Relaxed structures: Fm-3m LiCl(100) on F-43m AlP(110)

10 cells of LiCl(100) on 6 of AlP(110), with [021] along [001]; the film is strained by +2.0% and −3.9% in the plane and +0.9% along its normal. The learned potential PET-MAD placed the film on the substrate, for up to three pairs of terminations. DFT then relaxed up to 6 Å on each side of the interface, with the rest of the substrate held and the rest of the film rigid, and the same atoms of each slab alone.

The interface (60 Al, 80 Cl, 80 Li and 60 P atoms), relaxed in r2SCAN+rVV10:
280
Lattice="0 10.9272 0 -11.59 0 0 0 0 53.76" pbc="T T F"
P -7.732 1.223 7.417
P -3.868 1.223 7.417
P -0.005 1.223 7.417
P -7.732 6.686 7.417
P -3.868 6.686 7.417
P -0.005 6.686 7.417
Al -9.663 2.326 8.025
Al -5.799 2.326 8.025
Al -1.936 2.326 8.025
Al -9.663 7.79 8.025
Al -5.799 7.79 8.025
Al -1.936 7.79 8.025
Al -7.728 0.003 9.44
Al -3.864 0.003 9.44
Al -0.001 0.003 9.44
Al -7.728 5.467 9.44
Al -3.864 5.467 9.44
Al -0.001 5.467 9.44
P -9.66 4.099 9.534
P -5.797 4.099 9.534
P -1.934 4.099 9.534
P -9.66 9.562 9.534
P -5.797 9.562 9.534
P -1.934 9.562 9.534
P -7.727 1.342 11.433
P -3.863 1.342 11.433
P 0 1.342 11.433
P -7.727 6.806 11.433
P -3.863 6.806 11.433
P 0 6.806 11.433
Al -9.657 2.717 11.472
Al -5.794 2.717 11.472
Al -1.93 2.717 11.472
Al -9.657 8.181 11.472
Al -5.794 8.181 11.472
Al -1.93 8.181 11.472
Al -7.727 0 13.379
Al -3.863 0 13.379
Al 0 0 13.379
P -9.658 4.098 13.379
P -5.795 4.098 13.379
P -1.932 4.098 13.379
Al -7.727 5.464 13.379
Al -3.863 5.464 13.379
Al 0 5.464 13.379
P -9.658 9.561 13.379
P -5.795 9.561 13.379
P -1.932 9.561 13.379
P -7.727 1.366 15.311
P -3.863 1.366 15.311
P 0 1.366 15.311
Al -9.658 2.732 15.311
Al -5.795 2.732 15.311
Al -1.932 2.732 15.311
P -7.727 6.83 15.311
P -3.863 6.83 15.311
P 0 6.83 15.311
Al -9.658 8.195 15.311
Al -5.795 8.195 15.311
Al -1.932 8.195 15.311
Al -7.727 0 17.243
Al -3.863 0 17.243
Al 0 0 17.243
P -9.658 4.098 17.243
P -5.795 4.098 17.243
P -1.932 4.098 17.243
Al -7.727 5.464 17.243
Al -3.863 5.464 17.243
Al 0 5.464 17.243
P -9.658 9.561 17.243
P -5.795 9.561 17.243
P -1.932 9.561 17.243
P -7.727 1.366 19.174
P -3.863 1.366 19.174
P 0 1.366 19.174
Al -9.658 2.732 19.174
Al -5.795 2.732 19.174
Al -1.932 2.732 19.174
P -7.727 6.83 19.174
P -3.863 6.83 19.174
P 0 6.83 19.174
Al -9.658 8.195 19.174
Al -5.795 8.195 19.174
Al -1.932 8.195 19.174
Al -7.722 0.001 21.12
P -9.665 4.081 21.125
P -5.796 4.084 21.113
P -1.931 4.085 21.109
Al -7.732 5.446 21.068
Al -3.862 5.457 21.103
Al -0.005 5.463 21.12
P -9.654 9.549 21.119
P -1.923 9.546 21.125
P -5.789 9.557 21.113
Al -11.58 10.918 21.085
Al -3.857 10.923 21.105
P -11.572 1.392 23.019
P -3.86 1.363 23.041
P -3.867 6.833 23.041
P -7.724 6.88 22.97
P -7.718 1.355 23.08
Al -5.785 2.729 23.072
Al -1.932 2.736 23.065
Al -9.621 2.751 23.105
P -0.011 6.821 23.083
Al -9.686 8.199 23.078
Al -5.779 8.221 23.077
Al -1.947 8.205 23.097
Al -7.676 5.133 24.457
Al -0.023 10.574 24.54
Al -3.814 5.284 24.797
Al -3.942 10.775 24.84
Al -11.534 5.301 24.887
Al -7.723 10.748 24.88
P -1.875 3.992 25.021
P -9.575 4.013 25.11
P -5.77 3.995 25.059
P -5.819 9.413 25.068
P -9.676 9.459 25.067
P -1.979 9.499 25.08
Cl -4.125 1.072 26.798
Li -7.569 3.155 26.876
Li -3.247 3.229 26.932
Cl -3.625 6.169 26.936
Cl -7.752 0.768 27.014
Cl -11.556 6.499 27.007
Li -2.133 8.077 27.129
Li -10.051 8.618 27.374
Li -6.135 9.768 27.544
Cl -7.739 7.89 28.258
Cl -0.242 10.123 28.333
Li -2.546 0.118 28.411
Li -0.255 4.495 28.413
Li -5.448 6.811 28.387
Cl -1.565 2.535 28.483
Cl -9.722 3.539 28.54
Cl -6.36 4.577 28.475
Cl -3.995 9.043 28.468
Li -11.018 1.466 28.591
Li -8.402 5.576 28.687
Cl -2.816 0.31 30.916
Li -1.722 2.525 30.95
Li -6.222 4.553 30.893
Cl -0.513 4.761 30.877
Cl -5.148 6.83 30.909
Li -7.511 8.016 30.869
Li -3.974 9.032 30.887
Li -0.439 10.056 30.86
Cl -6.309 10.158 30.92
Cl -10.89 1.371 31.005
Li -9.646 3.515 30.977
Cl -3.953 3.576 31.007
Cl -8.676 5.796 31.02
Cl -1.651 7.917 30.97
Cl -9.765 9.041 31.007
Li -5.166 1.411 31.133
Cl -7.43 2.431 31.061
Li -2.849 5.775 31.145
Li -8.538 0.268 31.161
Li -10.978 6.93 31.192
Cl -8.608 0.295 33.554
Li -2.813 0.295 33.554
Li -10.926 1.388 33.554
Cl -5.131 1.388 33.554
Li -7.449 2.481 33.554
Cl -1.654 2.481 33.554
Cl -9.767 3.574 33.554
Li -3.972 3.574 33.554
Cl -6.29 4.666 33.554
Li -0.495 4.666 33.554
Li -8.608 5.759 33.554
Cl -2.813 5.759 33.554
Cl -10.926 6.852 33.554
Li -5.131 6.852 33.554
Cl -7.449 7.944 33.554
Li -1.654 7.944 33.554
Li -9.767 9.037 33.554
Cl -3.972 9.037 33.554
Li -6.29 10.13 33.554
Cl -0.495 10.13 33.554
Li -8.608 0.295 36.117
Cl -2.813 0.295 36.117
Cl -10.926 1.388 36.117
Li -5.131 1.388 36.117
Cl -7.449 2.481 36.117
Li -1.654 2.481 36.117
Li -9.767 3.574 36.117
Cl -3.972 3.574 36.117
Li -6.29 4.666 36.117
Cl -0.495 4.666 36.117
Cl -8.608 5.759 36.117
Li -2.813 5.759 36.117
Li -10.926 6.852 36.117
Cl -5.131 6.852 36.117
Li -7.449 7.944 36.117
Cl -1.654 7.944 36.117
Cl -9.767 9.037 36.117
Li -3.972 9.037 36.117
Cl -6.29 10.13 36.117
Li -0.495 10.13 36.117
Cl -8.608 0.295 38.681
Li -2.813 0.295 38.681
Li -10.926 1.388 38.681
Cl -5.131 1.388 38.681
Li -7.449 2.481 38.681
Cl -1.654 2.481 38.681
Cl -9.767 3.574 38.681
Li -3.972 3.574 38.681
Cl -6.29 4.666 38.681
Li -0.495 4.666 38.681
Li -8.608 5.759 38.681
Cl -2.813 5.759 38.681
Cl -10.926 6.852 38.681
Li -5.131 6.852 38.681
Cl -7.449 7.944 38.681
Li -1.654 7.944 38.681
Li -9.767 9.037 38.681
Cl -3.972 9.037 38.681
Li -6.29 10.13 38.681
Cl -0.495 10.13 38.681
Li -8.608 0.295 41.244
Cl -2.813 0.295 41.244
Cl -10.926 1.388 41.244
Li -5.131 1.388 41.244
Cl -7.449 2.481 41.244
Li -1.654 2.481 41.244
Li -9.767 3.574 41.244
Cl -3.972 3.574 41.244
Li -6.29 4.666 41.244
Cl -0.495 4.666 41.244
Cl -8.608 5.759 41.244
Li -2.813 5.759 41.244
Li -10.926 6.852 41.244
Cl -5.131 6.852 41.244
Li -7.449 7.944 41.244
Cl -1.654 7.944 41.244
Cl -9.767 9.037 41.244
Li -3.972 9.037 41.244
Cl -6.29 10.13 41.244
Li -0.495 10.13 41.244
Cl -8.609 0.294 43.779
Li -2.804 0.296 43.844
Li -10.917 1.389 43.844
Cl -5.132 1.387 43.779
Li -7.44 2.482 43.844
Cl -1.655 2.479 43.779
Cl -9.768 3.572 43.779
Li -3.963 3.575 43.844
Cl -6.291 4.665 43.779
Li -0.486 4.667 43.844
Li -8.599 5.76 43.844
Cl -2.814 5.757 43.779
Cl -10.927 6.85 43.779
Li -5.122 6.853 43.844
Cl -7.45 7.943 43.779
Li -1.645 7.945 43.844
Li -9.758 9.038 43.844
Cl -3.973 9.036 43.779
Li -6.281 10.131 43.844
Cl -0.496 10.128 43.779
Li -8.604 0.294 46.217
Li -5.127 1.387 46.217
Li -1.65 2.48 46.217
Li -9.763 3.572 46.217
Li -6.286 4.665 46.217
Li -2.809 5.758 46.217
Li -10.922 6.851 46.217
Li -7.445 7.943 46.217
Li -3.968 9.036 46.217
Li -0.491 10.129 46.217
Cl -2.811 0.292 46.399
Cl -10.924 1.385 46.399
Cl -7.447 2.478 46.399
Cl -3.97 3.57 46.399
Cl -0.493 4.663 46.399
Cl -8.606 5.756 46.399
Cl -5.129 6.849 46.399
Cl -1.652 7.941 46.399
Cl -9.765 9.034 46.399
Cl -6.288 10.127 46.399

The strained slab of Fm-3m LiCl(100) alone (80 Cl and 80 Li atoms), relaxed in r2SCAN+rVV10:
160
Lattice="0 10.9272 0 -11.59 0 0 0 0 32" pbc="T T F"
Cl -8.595 0.285 7
Cl -5.118 1.378 7
Cl -1.642 2.47 7
Cl -9.754 3.564 6.999
Cl -6.276 4.659 7.002
Cl -2.795 5.748 6.996
Cl -10.913 6.843 6.998
Cl -7.438 7.936 7.002
Cl -3.96 9.027 7
Cl -0.483 10.122 7.001
Li -2.798 0.287 7.193
Li -10.911 1.382 7.19
Li -7.437 2.474 7.193
Li -3.966 3.562 7.195
Li -0.506 4.664 7.188
Li -8.603 5.752 7.192
Li -5.116 6.843 7.192
Li -1.637 7.938 7.192
Li -9.753 9.029 7.192
Li -6.282 10.123 7.191
Li -8.595 0.287 9.545
Li -5.118 1.38 9.545
Li -1.638 2.475 9.538
Li -9.758 3.567 9.536
Li -6.278 4.659 9.545
Li -2.8 5.752 9.545
Li -10.912 6.844 9.546
Li -7.436 7.937 9.543
Li -3.958 9.03 9.54
Li -0.484 10.123 9.546
Cl -2.802 0.286 9.621
Cl -10.916 1.382 9.621
Cl -7.435 2.472 9.621
Cl -3.959 3.564 9.622
Cl -0.483 4.66 9.619
Cl -8.596 5.751 9.623
Cl -5.117 6.843 9.621
Cl -1.642 7.936 9.621
Cl -9.758 9.03 9.621
Cl -6.278 10.12 9.623
Cl -8.597 0.289 12.159
Li -2.802 0.289 12.159
Li -10.915 1.381 12.159
Cl -5.12 1.381 12.159
Li -7.438 2.474 12.159
Cl -1.643 2.474 12.159
Cl -9.756 3.567 12.159
Li -3.961 3.567 12.159
Cl -6.279 4.659 12.159
Li -0.484 4.659 12.159
Li -8.597 5.752 12.159
Cl -2.802 5.752 12.159
Cl -10.915 6.845 12.159
Li -5.12 6.845 12.159
Cl -7.438 7.938 12.159
Li -1.643 7.938 12.159
Li -9.756 9.03 12.159
Cl -3.961 9.03 12.159
Li -6.279 10.123 12.159
Cl -0.484 10.123 12.159
Li -8.597 0.289 14.722
Cl -2.802 0.289 14.722
Cl -10.915 1.381 14.722
Li -5.12 1.381 14.722
Cl -7.438 2.474 14.722
Li -1.643 2.474 14.722
Li -9.756 3.567 14.722
Cl -3.961 3.567 14.722
Li -6.279 4.659 14.722
Cl -0.484 4.659 14.722
Cl -8.597 5.752 14.722
Li -2.802 5.752 14.722
Li -10.915 6.845 14.722
Cl -5.12 6.845 14.722
Li -7.438 7.938 14.722
Cl -1.643 7.938 14.722
Cl -9.756 9.03 14.722
Li -3.961 9.03 14.722
Cl -6.279 10.123 14.722
Li -0.484 10.123 14.722
Cl -8.597 0.289 17.285
Li -2.802 0.289 17.285
Li -10.915 1.381 17.285
Cl -5.12 1.381 17.285
Li -7.438 2.474 17.285
Cl -1.643 2.474 17.285
Cl -9.756 3.567 17.285
Li -3.961 3.567 17.285
Cl -6.279 4.659 17.285
Li -0.484 4.659 17.285
Li -8.597 5.752 17.285
Cl -2.802 5.752 17.285
Cl -10.915 6.845 17.285
Li -5.12 6.845 17.285
Cl -7.438 7.938 17.285
Li -1.643 7.938 17.285
Li -9.756 9.03 17.285
Cl -3.961 9.03 17.285
Li -6.279 10.123 17.285
Cl -0.484 10.123 17.285
Li -8.597 0.289 19.849
Cl -2.802 0.289 19.849
Cl -10.915 1.381 19.849
Li -5.12 1.381 19.849
Cl -7.438 2.474 19.849
Li -1.643 2.474 19.849
Li -9.756 3.567 19.849
Cl -3.961 3.567 19.849
Li -6.279 4.659 19.849
Cl -0.484 4.659 19.849
Cl -8.597 5.752 19.849
Li -2.802 5.752 19.849
Li -10.915 6.845 19.849
Cl -5.12 6.845 19.849
Li -7.438 7.938 19.849
Cl -1.643 7.938 19.849
Cl -9.756 9.03 19.849
Li -3.961 9.03 19.849
Cl -6.279 10.123 19.849
Li -0.484 10.123 19.849
Cl -8.597 0.287 22.384
Li -2.792 0.289 22.449
Li -10.905 1.382 22.449
Cl -5.12 1.38 22.384
Li -7.428 2.475 22.449
Cl -1.643 2.472 22.384
Cl -9.756 3.565 22.384
Li -3.951 3.568 22.449
Cl -6.279 4.658 22.384
Li -0.474 4.66 22.449
Li -8.587 5.753 22.449
Cl -2.802 5.75 22.384
Cl -10.915 6.843 22.384
Li -5.11 6.846 22.449
Cl -7.438 7.936 22.384
Li -1.633 7.939 22.449
Li -9.746 9.031 22.449
Cl -3.961 9.029 22.384
Li -6.269 10.124 22.449
Cl -0.484 10.121 22.384
Li -8.593 0.287 24.822
Li -5.116 1.38 24.822
Li -1.639 2.473 24.822
Li -9.752 3.565 24.822
Li -6.275 4.658 24.822
Li -2.798 5.751 24.822
Li -10.911 6.844 24.822
Li -7.434 7.936 24.822
Li -3.957 9.029 24.822
Li -0.48 10.122 24.822
Cl -2.799 0.285 25.004
Cl -10.912 1.378 25.004
Cl -7.435 2.471 25.004
Cl -3.958 3.563 25.004
Cl -0.481 4.656 25.004
Cl -8.594 5.749 25.004
Cl -5.117 6.842 25.004
Cl -1.64 7.934 25.004
Cl -9.753 9.027 25.004
Cl -6.276 10.12 25.004
